Relaxed point defects in K3TaNb2O9 (Cmm2)

Each is one defect in a periodic cell, named by the atoms that it adds and removes. Nearby atoms may have rearranged, and its site needn't be the most stable one. Unless it was free, the lattice is the bulk crystal's, which may come from another functional.

O in place of one Ta atom (K12Nb8O37Ta3, charge -1), loosely relaxed in r2SCAN:
60
Lattice="-8.4446 -2.8149 4.063 8.4446 -2.8149 4.063 0 5.6297 8.1261" pbc="T T T"
O -0.382 0.22 1.455
K -0.01 -2.652 3.916
K 2.67 0.003 3.942
K -2.743 -0.009 4.006
K -0.003 2.706 3.954
K -5.704 -2.798 4.134
O 8.32 -2.727 4.214
O -0.012 0.018 4.154
O 7.252 -1.636 5.81
Ta -0.014 0.019 5.945
O 4.331 -1.474 6.004
O -6.946 -1.288 5.959
O 1.362 -4.244 6.135
Nb -2.831 -2.792 6.145
O -4.17 -1.402 6.079
O -1.373 -1.421 6.111
O 1.46 -1.393 6.095
Nb 5.516 0.112 6.092
O -1.343 1.431 6.116
O 1.438 1.41 6.095
Nb 2.809 -2.817 6.158
Nb -5.681 -0.006 6.165
O 5.744 -0.063 7.985
O -2.771 -2.859 8.097
K 0.038 -2.778 8.061
O 2.888 -2.783 8.059
O -5.626 0.027 8.113
K -2.827 0.022 8.09
O 0.021 0.004 8.129
K 2.833 0.005 8.125
O -2.848 2.774 8.066
O 2.859 2.785 8.058
K -0.027 2.888 8.169
O 4.305 -1.413 10.032
Ta 0.008 0.012 9.977
O 4.299 1.362 10.022
O -1.526 4.114 10.05
O 1.513 4.128 10.042
O -1.337 -1.51 10.082
O -4.234 -1.421 10.105
O 1.437 -1.352 10.146
O -4.246 1.36 10.083
O 1.393 1.368 10.137
O -4.293 4.147 10.127
Nb 5.608 -0.023 10.224
Nb -5.738 0.085 10.231
O -1.441 1.312 10.156
O -7.083 1.467 10.209
O 7.101 1.456 10.178
Nb -2.832 2.817 10.234
Nb 2.772 2.857 10.222
O 0.003 -0.023 12.128
K 5.563 2.757 12.14
K -2.855 0 12.172
K 2.836 0.012 12.151
O -2.835 2.783 12.18
O 2.819 2.76 12.173
Ta -0.053 0.046 13.957
O -4.163 1.381 14.215
O -1.369 1.407 14.153

O in place of one Ta atom (K12Nb8O37Ta3, charge -3), loosely relaxed in r2SCAN:
60
Lattice="-8.4446 -2.8149 4.063 8.4446 -2.8149 4.063 0 5.6297 8.1261" pbc="T T T"
O -0.001 0.758 1.987
K -0.002 -2.67 3.94
K -2.67 -0.004 3.982
K 2.665 -0.004 3.984
K -0.004 2.735 4.047
K -5.774 -2.822 4.094
K 5.77 -2.823 4.096
O -0.004 -0.108 4.289
O -4.337 -1.514 6.044
O 4.328 -1.51 6.043
O -7.245 -1.265 6.005
O 7.228 -1.288 6.005
O -4.22 1.309 6.029
O 4.223 1.314 6.03
Nb -2.836 -2.814 6.105
Nb 2.831 -2.814 6.106
Nb -5.629 0.044 6.098
Ta -0.003 0.027 6.085
Nb 5.626 0.043 6.098
O -1.411 1.397 6.141
O 1.413 1.392 6.138
O -1.462 -1.42 6.161
O 1.454 -1.424 6.16
K -0.005 -2.849 8.042
O -5.63 -0.082 8.047
O 5.627 -0.08 8.047
O -2.852 2.804 8.048
O 2.847 2.803 8.047
O -2.844 -2.885 8.07
O 2.84 -2.885 8.07
K -2.828 0.001 8.111
K 2.825 0.001 8.109
O -0.002 -0.054 8.159
K -0.002 2.967 8.203
O -7.031 1.389 9.993
O 7.022 1.393 9.995
O -1.424 -1.404 10.093
O 1.432 -1.391 10.094
Ta -0.001 0.031 10.106
O -4.229 1.298 10.052
O 4.221 1.293 10.052
O -1.418 1.375 10.119
O 1.408 1.383 10.12
O -4.321 4.12 10.119
O 4.322 4.115 10.118
O -1.54 4.163 10.091
O 1.543 4.171 10.091
Nb -5.665 0.051 10.183
Nb 5.66 0.051 10.183
Nb -2.781 2.868 10.202
Nb 2.778 2.869 10.203
O -0.003 -0.084 12.04
K -2.833 -0.004 12.139
K 2.829 -0.003 12.14
O -2.882 2.804 12.161
O 2.878 2.804 12.161
O -1.392 1.434 14.049
O 1.392 1.43 14.048
Ta -0.002 0.063 14.099
O -0.001 -0.069 15.89

O in place of one Ta atom (K12Nb8O37Ta3, charge -5), loosely relaxed in r2SCAN:
60
Lattice="-8.4446 -2.8149 4.063 8.4446 -2.8149 4.063 0 5.6297 8.1261" pbc="T T T"
O -0.343 1.024 2.018
K -0.009 -2.713 3.961
K -2.656 0.003 3.967
K 2.666 -0.02 3.99
K -0.002 2.668 3.977
O 0.039 -0.129 4.28
O -6.615 -1.522 5.99
O 4.119 -1.376 6.004
O -4.016 -1.3 5.996
O 6.816 -1.342 6.02
Nb -2.815 -2.795 6.092
Nb 2.781 -2.838 6.123
Nb -5.633 -0.04 6.117
Ta -0.002 -0.002 6.081
Nb 5.525 0.007 6.068
O -1.393 1.39 6.124
O 1.418 1.392 6.132
O -1.339 -1.487 6.195
O 1.408 -1.45 6.198
O -2.903 -2.835 8.048
O 2.896 -2.84 8.047
O -5.573 -0.013 8.072
K -2.813 0.011 8.111
K 2.807 -0.003 8.13
O 5.573 0.007 8.062
O -2.829 2.799 8.064
O 2.83 2.808 8.068
K 0.015 -2.987 8.17
O 0.02 -0.015 8.161
K -0.01 2.919 8.177
O 4.283 -1.383 10.043
O -7.048 1.379 9.962
O 7.062 1.372 9.974
O 1.39 -1.472 10.089
O -4.248 -1.359 10.079
O -1.42 -1.428 10.084
Ta -0.016 -0.045 10.109
Nb 5.609 0.003 10.141
O 1.443 1.322 10.123
O -4.278 1.389 10.11
O -1.416 1.353 10.117
O 4.288 1.404 10.119
O -1.509 4.149 10.086
O 1.452 4.096 10.092
Nb -5.649 0.037 10.181
Nb -2.754 2.863 10.165
Nb 2.744 2.862 10.199
O 0.016 -0.046 12.041
K -2.837 -0.002 12.146
K 2.832 -0.009 12.138
K -5.718 2.767 12.179
O -2.831 2.8 12.151
O 2.845 2.809 12.161
K 5.73 2.787 12.195
Ta -0.031 -0.013 14.126
O -1.411 1.382 14.087
O 1.388 1.404 14.069
O -4.209 1.414 14.172
O 4.179 1.375 14.168
O 0.038 -0.097 15.921

O in place of one Ta atom (K12Nb8O37Ta3, charge -2, atomic moments summing to 0.9 μB), loosely relaxed in r2SCAN:
60
Lattice="-8.4446 -2.8149 4.063 8.4446 -2.8149 4.063 0 5.6297 8.1261" pbc="T T T"
O -0.003 0.649 2.007
K -0.001 -2.662 3.937
K -2.684 -0.009 3.98
K 2.68 -0.009 3.981
K -0.003 2.771 4.032
K -5.757 -2.827 4.1
K 5.753 -2.828 4.101
O -0.002 -0.043 4.264
O -7.307 -1.421 5.989
O 7.292 -1.434 5.99
O -4.195 1.333 6.02
O 4.195 1.336 6.02
Nb -2.835 -2.815 6.1
Nb 2.831 -2.815 6.1
O -4.33 -1.506 6.068
O 4.324 -1.504 6.068
O -1.459 -1.41 6.15
Ta -0.002 0.026 6.071
Nb -5.566 0.099 6.087
Nb 5.563 0.099 6.087
O -1.408 1.4 6.137
O 1.407 1.398 6.137
O 1.452 -1.412 6.151
K -0.004 -2.818 8.046
O -5.681 -0.097 8.014
O 5.677 -0.096 8.014
O -2.848 2.816 8.043
O 2.844 2.816 8.043
O -2.8 -2.915 8.102
O 2.796 -2.915 8.102
K -2.816 0.012 8.107
K 2.813 0.012 8.106
O -0.003 -0.026 8.156
K -0.001 2.986 8.211
O -4.247 1.294 10.016
O 4.241 1.292 10.017
O -7.049 1.412 10.012
O 7.043 1.414 10.013
O -1.41 -1.443 10.091
O 1.411 -1.439 10.091
Ta -0.001 0.032 10.103
O -1.432 1.354 10.125
O 1.426 1.358 10.125
O -4.321 4.127 10.138
O -1.539 4.14 10.098
O 1.539 4.144 10.097
O 4.32 4.123 10.138
Nb -5.704 0.078 10.193
Nb 5.701 0.078 10.193
Nb -2.791 2.857 10.208
Nb 2.788 2.858 10.208
O -0.002 -0.062 12.047
K -2.832 0.009 12.143
K 2.829 0.009 12.143
O -2.895 2.798 12.171
O 2.89 2.799 12.17
O -1.398 1.45 14.038
O 1.396 1.448 14.037
Ta -0.002 0.094 14.113
O -0.001 0.014 15.911

O in place of one Ta atom (K12Nb8O37Ta3, charge -4, atomic moments summing to 0.9 μB), loosely relaxed in r2SCAN:
60
Lattice="-8.4446 -2.8149 4.063 8.4446 -2.8149 4.063 0 5.6297 8.1261" pbc="T T T"
K 0.014 -2.67 3.954
K 2.673 -0.005 3.969
K 0.004 2.675 3.955
K -5.742 -2.831 4.092
K -2.741 -0.055 4.089
O 0.001 -0.019 4.242
O 7.935 -1.799 5.888
O -6.731 -1.438 6.004
O 4.153 -1.353 6
Nb -2.801 -2.801 6.141
Nb 2.811 -2.822 6.115
O 6.618 -1.698 6.107
O -4.084 -1.374 6.088
O 1.417 -1.439 6.142
Nb -5.654 -0.02 6.131
Ta 0.013 0.012 6.053
Nb 5.53 0.093 6.115
O -1.356 1.427 6.14
O 1.455 1.38 6.131
O -1.359 -1.445 6.158
O 2.895 -2.839 8.044
O 5.635 -0.014 8.02
O -2.767 -2.906 8.086
K 0.057 -2.895 8.101
O -5.593 0.013 8.082
K -2.803 0.018 8.108
K 2.816 -0.004 8.131
O -2.84 2.798 8.072
O 2.853 2.801 8.058
O 0.01 -0.016 8.151
K -0.001 2.951 8.184
O -4.231 -1.378 10.026
O 4.326 -1.416 10.027
O -7.06 1.389 10.008
O 7.049 1.396 9.991
O -1.353 -1.542 10.076
O 1.43 -1.419 10.086
Ta 0.01 0.003 10.102
O -1.459 1.286 10.13
O -4.262 1.362 10.098
O 1.414 1.355 10.121
O 4.271 1.358 10.061
O -1.45 4.06 10.087
O 1.501 4.123 10.079
Nb 5.625 -0.003 10.212
Nb -5.68 0.073 10.184
Nb -2.768 2.86 10.226
Nb 2.776 2.871 10.196
O 0.016 -0.07 12.038
K 2.828 0.002 12.145
O 2.872 2.795 12.148
K -2.831 0.007 12.167
O -2.855 2.804 12.175
K 5.698 2.751 12.162
O -1.384 1.42 14.037
Ta -0.036 0.02 14.12
O 1.415 1.409 14.059
O -4.163 1.379 14.194
O 4.202 1.381 14.172
O 0.006 -0.014 15.926

O in place of one Nb atom (K12Nb7O37Ta4, charge -1), loosely relaxed in r2SCAN:
60
Lattice="-8.4446 -2.8149 4.063 8.4446 -2.8149 4.063 0 5.6297 8.1261" pbc="T T T"
Ta -0.012 -0.011 2.015
K 5.62 -2.711 3.978
O 0.013 0.028 3.966
K 2.791 -0.013 4.049
K -5.563 -2.843 4.107
K -0.13 -2.801 4.147
K -2.791 -0.064 4.092
K 0.008 2.802 4.068
O -6.946 -1.478 6.001
O 4.267 -1.387 5.971
O 7.071 -1.372 5.96
O -1.343 -1.291 5.989
O -4.18 1.3 6.014
O -1.365 1.441 6.037
O 1.443 1.374 5.995
Nb 2.784 -2.824 6.109
O 1.429 -1.401 6.078
Ta -0.018 0.012 6.122
Nb -5.75 0.101 6.106
O -4.023 -1.596 6.207
Nb 5.623 0.017 6.254
O -3.021 -2.417 6.498
O -2.911 -2.676 7.792
K -0.086 -2.812 8.015
O -5.619 -0.036 8.006
O -2.811 2.787 8.036
O 2.897 -2.871 8.08
K -2.831 0.036 8.115
O 0.008 0.014 8.064
K 2.8 0.004 8.113
O 5.646 -0.002 8.083
K 0.005 2.814 8.118
O 2.798 2.762 8.051
O -1.414 -1.434 10.003
O -4.171 -1.432 10.069
O 1.364 -1.443 10.073
O -6.999 1.349 10.054
O 1.35 1.309 10.076
O 4.177 1.318 10.115
O -4.227 1.398 10.058
O -1.426 1.398 10.091
O 7.05 1.38 10.119
O 4.093 4.106 10.126
O 1.321 4.166 10.127
O -1.417 4.27 10.051
Nb -5.647 0.021 10.21
Ta -0.08 0.07 10.18
Nb 2.803 2.845 10.218
Nb -2.857 2.867 10.229
Nb 5.64 0.018 10.253
O -2.855 2.849 12.017
O -0.009 -0.06 12.105
O -8.385 2.765 12.14
K 2.792 -0.001 12.185
O 2.739 2.764 12.173
K -2.837 0.152 12.31
O 4.228 1.453 14.087
Ta -0.046 0.037 14.243
O -1.289 1.324 14.181
O 1.466 1.358 14.21

O in place of one Nb atom (K12Nb7O37Ta4, charge -3), loosely relaxed in r2SCAN:
60
Lattice="-8.4446 -2.8149 4.063 8.4446 -2.8149 4.063 0 5.6297 8.1261" pbc="T T T"
Ta -0.006 -0.019 2.051
K 5.635 -2.694 3.927
K 2.941 0.008 3.925
O -0.082 -0.074 3.998
K -2.848 -0.121 4.114
O -4.483 -1.367 5.837
O 4.226 -1.375 5.94
O 1.383 -1.394 5.973
O 7.005 -1.421 6.048
O -1.447 1.311 5.983
O 1.375 1.36 5.998
Nb 2.83 -2.828 6.069
O -7.159 -1.394 6.066
Nb -5.623 -0.015 6.106
Ta 0.029 0.002 6.129
Nb 5.658 0.025 6.137
O -1.291 -1.577 6.241
O -2.588 -2.1 6.801
O -2.498 -2.815 8.044
O 2.774 -2.742 7.979
O 0.001 0.036 8.036
O 5.611 0.007 8.035
O 2.801 2.749 8.025
O -2.814 2.792 7.98
K 0.062 -2.862 8.092
K -8.443 -0.015 8.104
O -5.663 -0.003 8.051
K -2.828 0.049 8.129
K 2.813 0 8.097
K 0.016 2.808 8.102
O -4.231 -1.44 10.017
O 1.314 -1.393 10.005
O -4.234 1.39 10.05
O -1.407 1.4 10.044
O -1.428 4.263 9.995
O -1.441 -1.358 10.148
O 4.191 -1.391 10.069
O -7.011 1.331 10.073
O 7.096 1.323 10.081
O 1.346 1.37 10.071
O 4.223 1.376 10.084
O 4.09 4.146 10.083
O 1.332 4.207 10.114
Nb -5.626 0.025 10.16
Ta 0.029 0.009 10.201
Nb 5.64 0.001 10.17
Nb -2.779 2.827 10.182
Nb 2.844 2.856 10.175
O -2.81 2.847 11.97
O 0.043 -0.036 12.124
K 2.82 -0.003 12.147
O -8.402 2.775 12.149
O 2.746 2.784 12.125
K -5.553 2.784 12.19
K -2.807 0.146 12.271
K -0.106 2.769 12.252
O -1.307 1.253 14.132
O 4.23 1.442 14.076
O 1.464 1.35 14.172
Ta -0.014 0.031 14.263

O in place of one Nb atom (K12Nb7O37Ta4, charge -5), loosely relaxed in r2SCAN:
60
Lattice="-8.4446 -2.8149 4.063 8.4446 -2.8149 4.063 0 5.6297 8.1261" pbc="T T T"
Ta -0.004 -0.027 2.053
K 5.617 -2.638 3.921
O 2.806 -2.781 4.017
O 0.044 -0.009 3.977
K 2.854 -0.003 3.986
K -0.114 -2.826 4.13
K -2.793 -0.121 4.102
O -4.387 -1.281 5.743
O 1.436 1.413 5.935
O -7.123 -1.394 6.016
O 1.462 -1.351 5.986
O -1.282 -1.323 5.961
O -1.367 1.423 6.019
Nb 2.825 -2.803 6.1
O 4.239 -1.42 6.14
Ta -0.029 -0.053 6.115
Nb -5.631 -0.046 6.083
O 7.059 -1.436 6.167
Nb 5.684 0.002 6.201
O -3.222 -2.718 7.126
K -0.113 -2.809 8.011
O 2.679 -2.757 8.007
K -2.834 -0.17 7.98
O -5.619 -0.032 8.038
O -2.792 2.814 8.008
O 2.729 2.751 8.031
K -8.414 0.003 8.124
O 0.008 0.004 8.058
K 2.807 0.001 8.116
K 0.003 2.805 8.088
O 5.602 0.029 8.164
O -2.735 -2.827 8.4
O 4.051 4.115 9.871
O 1.349 -1.37 10.024
O -4.217 1.393 10.017
O -1.394 1.385 10.018
O -1.418 4.271 10.005
O 4.201 -1.378 10.102
O -6.983 1.39 10.068
O 1.354 1.378 10.068
O 4.216 1.39 10.141
O 7.088 1.386 10.108
O 1.331 4.195 10.121
O -4.204 -1.395 10.18
O -1.384 -1.373 10.238
Nb -5.651 -0.034 10.165
Ta 0.026 0.009 10.191
Nb 5.641 -0.013 10.168
Nb -2.815 2.79 10.154
Nb 2.836 2.843 10.179
O -2.781 2.816 11.945
O 0.059 0.006 12.128
O -8.391 2.807 12.149
K 2.825 -0.01 12.155
K -5.559 2.798 12.159
K -2.796 0.126 12.253
O -1.28 1.303 14.143
O 4.227 1.437 14.101
O 1.456 1.381 14.155
Ta -0.013 0.035 14.256

O in place of one Nb atom (K12Nb7O37Ta4, charge -2, atomic moments summing to 0.9 μB), loosely relaxed in r2SCAN:
60
Lattice="-8.4446 -2.8149 4.063 8.4446 -2.8149 4.063 0 5.6297 8.1261" pbc="T T T"
Ta 0.008 0.002 2.031
K 5.635 -2.688 3.949
K 2.917 0.011 3.945
O -0.086 -0.044 4.005
K -5.519 -2.8 4.118
K -2.851 -0.09 4.109
O 4.21 -1.372 5.936
O -4.393 -1.304 5.947
O 1.316 -1.439 5.98
O 6.996 -1.403 5.978
O -1.449 1.311 5.996
O 1.394 1.351 6.009
Nb 2.826 -2.831 6.085
O -7.128 -1.396 6.058
Nb -5.611 -0.005 6.132
Ta 0.072 0.06 6.104
O -1.493 -1.537 6.185
Nb 5.646 0.017 6.225
O -2.478 -2.455 6.527
O -2.64 -2.647 7.855
O 2.781 -2.755 7.994
O -0.026 0 8.014
O -2.819 2.785 8.018
O 2.807 2.751 8.032
K 0.03 -2.833 8.086
O -5.675 0.01 8.073
K -2.827 0.014 8.085
K 2.798 -0.004 8.121
O 5.614 -0.01 8.062
K 0.023 2.803 8.118
O -4.22 -1.451 10.013
O 1.309 -1.404 10.012
O -1.422 4.273 10.005
O -1.463 -1.4 10.094
O 4.18 -1.358 10.087
O -7.006 1.318 10.079
O 7.105 1.31 10.1
O -4.22 1.405 10.064
O -1.417 1.392 10.053
O 1.344 1.361 10.064
O 4.234 1.392 10.095
O 1.329 4.207 10.131
O 4.099 4.158 10.104
Ta 0.023 0.002 10.178
Nb 5.634 0.016 10.226
Nb -5.57 0.061 10.177
Nb -2.755 2.849 10.21
Nb 2.848 2.874 10.189
O -2.794 2.85 11.998
O 0.028 -0.058 12.102
O -8.387 2.767 12.146
O 2.743 2.768 12.129
K 0.016 -2.815 12.161
K 2.811 -0.001 12.155
K -0.077 2.769 12.242
K -2.795 0.154 12.288
O -1.287 1.244 14.141
O 4.231 1.446 14.094
Ta 0.006 0.012 14.249
O 1.479 1.328 14.182

O in place of one Nb atom (K12Nb7O37Ta4, charge -4, atomic moments summing to 0.8 μB), loosely relaxed in r2SCAN:
60
Lattice="-8.4446 -2.8149 4.063 8.4446 -2.8149 4.063 0 5.6297 8.1261" pbc="T T T"
Ta -0.037 -0.003 2.021
K 5.618 -2.705 3.947
O 0.023 0.002 3.958
K 2.736 -0.002 4.003
K -5.543 -2.823 4.086
K -0.133 -2.812 4.127
K -2.808 -0.13 4.119
O -4.349 -1.294 5.875
O -7.106 -1.394 5.991
O 1.451 -1.37 6.013
O 4.254 -1.381 5.969
O -1.315 -1.317 5.992
O -1.38 1.44 6.01
O 1.439 1.421 5.965
Nb 2.82 -2.833 6.084
O 7.028 -1.42 6.136
Nb -5.611 -0.057 6.109
Ta -0.051 -0.063 6.094
Nb 5.605 0.018 6.236
O -3.284 -2.762 7.32
K 0.108 -2.797 8.025
O 2.821 -2.748 7.995
K -2.817 -0.123 8.009
O -5.649 0.003 8.043
O -0.006 0.018 8.048
O 2.799 2.745 8.024
O -2.795 2.822 8.017
K 2.78 -0.003 8.117
O 5.607 0.022 8.126
K -0.001 2.8 8.095
O -2.329 -2.88 8.248
O -4.189 -1.434 10.02
O 1.351 -1.381 10.021
O -4.218 1.384 10.011
O -1.404 1.391 10.043
O 4.069 4.133 9.995
O -1.426 4.262 10.022
O 4.209 -1.367 10.1
O -6.989 1.399 10.084
O 1.34 1.373 10.067
O 4.205 1.39 10.121
O 7.076 1.393 10.096
O 1.32 4.2 10.096
O -1.43 -1.386 10.186
Nb -5.683 0.002 10.166
Ta 0.016 -0.01 10.161
Nb 5.625 -0.009 10.209
Nb -2.813 2.779 10.181
Nb 2.818 2.859 10.182
O -2.832 2.821 11.97
O 0.042 -0.017 12.114
O 2.75 2.806 12.135
K 0.01 -2.818 12.17
K 2.809 -0.014 12.15
K -2.82 0.14 12.271
O -1.303 1.334 14.132
O 4.23 1.444 14.073
Ta -0.06 0.053 14.227
O 1.463 1.376 14.183
O 0.023 -0.008 16.198

K in place of one O atom (K13Nb8O35Ta4, charge +3), loosely relaxed in r2SCAN:
60
Lattice="-8.4446 -2.8149 4.063 8.4446 -2.8149 4.063 0 5.6297 8.1261" pbc="T T T"
O -1.391 -1.354 1.975
Ta 0.058 -0.034 1.969
O -4.235 -1.376 2.197
K -2.539 0.254 3.846
K 0.033 -2.776 4.028
O 0.04 0.026 3.952
K 2.803 -0.034 4.059
K -0.045 2.78 4.064
K -4.219 -1.362 5.07
O -4.234 -4.059 5.981
O -6.87 -1.421 5.967
O -1.559 -1.386 5.983
O 1.32 -1.435 6.003
O 4.226 -1.414 6.031
O 7.133 -1.348 5.96
O -4.224 1.257 5.988
O -1.427 1.39 6.037
O 1.381 1.354 6.036
Ta -0.023 0.015 6.084
Nb 5.69 -0.004 6.126
Nb -2.545 -3.095 6.203
Nb 2.768 -2.747 6.168
Nb -5.907 0.286 6.211
O -2.855 -2.763 8.026
O -5.591 -0.067 8.025
O 5.635 0.018 8.025
O 2.818 2.759 8.035
K 0.008 -2.807 8.111
O 2.669 -2.666 8.079
K -2.832 0.031 8.11
O -0.022 -0.016 8.059
K 2.818 0.035 8.102
O -2.872 2.837 8.058
K -0.004 2.797 8.092
O -7.028 1.318 9.989
O -1.442 1.488 10.029
O -4.216 -1.438 10.06
O -1.443 -1.327 10.09
O -4.235 1.408 10.104
O 1.377 1.441 10.115
O 4.215 1.403 10.083
O 7.047 1.366 10.096
O 1.433 4.227 10.101
Nb -5.573 -0.104 10.202
Nb 5.654 0.016 10.222
Ta -0.153 0.148 10.153
Nb 2.808 2.782 10.223
Nb -2.871 2.863 10.234
O 1.259 -1.274 10.253
K -5.809 2.528 12.001
O -0.096 0.079 12.135
O -8.381 2.728 12.094
O -2.696 2.7 12.139
O 2.861 2.805 12.122
K -2.843 -0.045 12.179
K 2.841 0.061 12.217
K 5.638 2.76 12.228
Ta 0.136 -0.126 14.163
O 1.436 1.344 14.153
O -1.294 1.264 14.334

Ta in place of one O atom (K12Nb8O35Ta5, charge +3), loosely relaxed in r2SCAN:
60
Lattice="-8.4446 -2.8149 4.063 8.4446 -2.8149 4.063 0 5.6297 8.1261" pbc="T T T"
O -1.425 -1.33 2.02
Ta 0.02 -0.064 2.007
K -0.003 -2.784 4.027
O 2.816 -2.733 3.999
O -3.225 -2.484 4
O 0.086 0.005 3.983
K -2.645 0.138 4.03
K 5.658 -2.801 4.063
K 2.828 -0.037 4.185
Ta -4.76 -1.942 5.169
O -6.622 -1.656 5.947
O -4.481 -3.782 5.958
O -1.346 -1.382 6.046
O -1.376 1.422 6.046
O 1.434 1.376 6.039
Nb 2.853 -2.808 6.06
O 4.283 -1.427 6.114
O 7.198 -1.317 6.089
Ta 0.056 0.041 6.118
O 1.439 -1.411 6.174
Nb 5.721 -0.022 6.216
Nb -5.61 0.268 6.312
Nb -2.536 -2.811 6.36
O 3.1 -3.21 8.053
K 0.139 -2.873 8.137
K -8.417 -0.028 8.099
O -5.567 -0.018 8.132
K -2.779 0.036 8.143
K 2.845 -0.002 8.131
O 5.653 0.041 8.115
O -0.023 0.077 8.056
O -2.795 2.821 8.08
K -0.01 2.818 8.097
O 2.817 2.772 8.062
O -2.786 -2.818 8.183
O -7.166 1.321 9.924
O 1.278 -1.441 9.969
O 1.326 4.157 10.03
O -4.212 -1.429 10.131
O -1.449 -1.325 10.114
O 4.233 -1.334 10.102
Ta -0.049 0.026 10.138
O -4.224 1.412 10.112
O 1.438 1.402 10.121
O 7.035 1.423 10.103
O 4.277 1.533 10.136
Nb -2.862 2.841 10.118
Nb -5.576 -0.103 10.203
Nb 5.727 0.065 10.204
O -1.411 1.486 10.178
Nb 2.784 2.79 10.185
K -6.084 2.391 11.676
K -2.864 0.045 12.144
O 0.003 0.003 12.074
K 2.802 0.064 12.167
O -1.503 1.286 13.955
O 4.197 1.408 13.967
Ta -0.001 0 14.11
O 1.365 1.407 14.123
O -0.065 0.033 16.147

Ta in place of one O atom (K12Nb8O35Ta5, charge +5), loosely relaxed in r2SCAN:
60
Lattice="-8.4446 -2.8149 4.063 8.4446 -2.8149 4.063 0 5.6297 8.1261" pbc="T T T"
O -1.439 -1.309 2.015
Ta -0.037 -0.111 2.028
O -4.331 -1.467 2.339
K -0.04 -2.793 4.046
K 2.815 -0.042 4.003
O 0.093 0.065 3.966
K -2.555 0.239 4.04
O 2.894 -2.797 4.051
O -2.848 -2.431 4.091
K 0.001 2.788 4.052
Ta -4.635 -1.736 4.444
O -4.402 -3.429 5.718
O -6.354 -1.578 5.685
Nb 2.746 -2.786 5.951
O 4.316 -1.441 6.048
O 1.44 1.374 6.048
O 1.424 -1.4 6.106
O -1.379 -1.332 6.071
O 7.204 -1.303 6.058
Nb 5.672 -0.093 6.104
O -4.176 1.449 6.13
O -1.369 1.468 6.088
Nb -2.608 -2.824 6.228
Ta 0.006 0.038 6.166
Nb -5.639 0.208 6.233
K 0.111 -2.851 8.125
O -2.823 -2.781 8.105
O 3.09 -2.781 8.117
O -5.563 -0.076 8.099
K 2.833 -0.074 8.094
K -2.786 0.026 8.116
O 0.007 0.058 8.091
O 5.626 0.061 8.111
O 2.82 2.619 8.127
K -0.081 2.771 8.099
O -2.876 2.883 8.172
O -7.142 1.33 9.958
Nb -2.855 2.762 10.047
O -4.197 -1.429 10.11
O 1.325 -1.436 10.073
O -1.451 -1.346 10.105
Nb -5.582 -0.162 10.127
Nb 5.672 0.058 10.078
O 7.015 1.437 10.141
Nb 2.7 2.648 10.096
O 1.352 4.133 10.149
Ta -0.116 -0.043 10.196
O 1.431 1.331 10.191
O -4.253 1.42 10.233
O -1.408 1.473 10.176
O 4.281 1.527 10.186
K -6.246 2.089 11.997
O -0.037 0.01 12.131
K -2.862 0.041 12.176
K 2.801 0.011 12.233
K 5.649 2.806 12.18
O -1.464 1.36 14.087
Ta 0.012 -0.061 14.164
O 1.395 1.399 14.212
O -0.086 0.014 16.177

Ta in place of one O atom (K12Nb8O35Ta5, charge +7), loosely relaxed in r2SCAN:
60
Lattice="-8.4446 -2.8149 4.063 8.4446 -2.8149 4.063 0 5.6297 8.1261" pbc="T T T"
Ta 0.184 0.04 1.702
O 1.495 -1.3 2.007
O -0.956 -1.643 2.39
O -1.319 0.743 2.695
K -5.53 -2.74 4.017
O -2.842 -2.343 4
Ta -1.623 -0.905 3.999
K 2.847 0.031 4.033
K -0.034 2.758 4.037
K 5.597 -2.766 4.067
O -1.272 0.718 5.295
O -1.029 -1.646 5.648
O 1.472 -1.341 5.881
O -4.199 -4.145 6.008
O 4.376 -4.1 6.037
O 4.244 -1.299 5.966
Nb 2.783 -2.912 6.112
O -7.072 -1.365 6.074
O -4.11 -1.279 6.066
Nb 5.47 0.154 6.08
O 1.373 1.441 6.06
Nb -2.887 -2.875 6.2
Ta 0.203 -0.021 6.315
Nb -5.627 0.061 6.274
O 2.608 -2.798 7.983
O -2.687 -2.793 8.081
K 0.004 -2.801 8.053
K 4.86 -2.201 8.132
O -5.663 0.02 8.115
K -2.815 0.025 8.073
O -0.096 0.002 8.132
O 5.606 0.14 8.094
O -2.657 2.838 8.084
K 0.021 2.8 8.146
O 2.846 2.828 8.07
K 2.777 0.06 8.161
Nb -2.824 2.709 9.95
O -1.311 -1.522 10.104
O 1.444 -1.361 10.107
O -4.205 -1.316 10.058
Nb 5.548 0.179 10.061
O 1.42 1.4 10.079
O -4.215 1.48 10.11
O 4.315 1.518 10.127
Ta -0.037 -0.106 10.196
O 7.162 1.277 10.156
O -1.43 1.354 10.209
O -7.042 1.453 10.185
Nb 2.72 2.8 10.217
O 4.231 -1.286 10.263
Nb -5.729 0.117 10.272
O -0.005 -0.114 12.144
K -2.858 0.085 12.14
O 2.861 2.811 12.077
K 2.822 0.018 12.179
K 0.265 2.443 12.156
Ta -0.072 -0.004 14.082
O 1.426 1.329 14.148
O -1.438 1.353 14.084
O -0.126 0.065 16.152
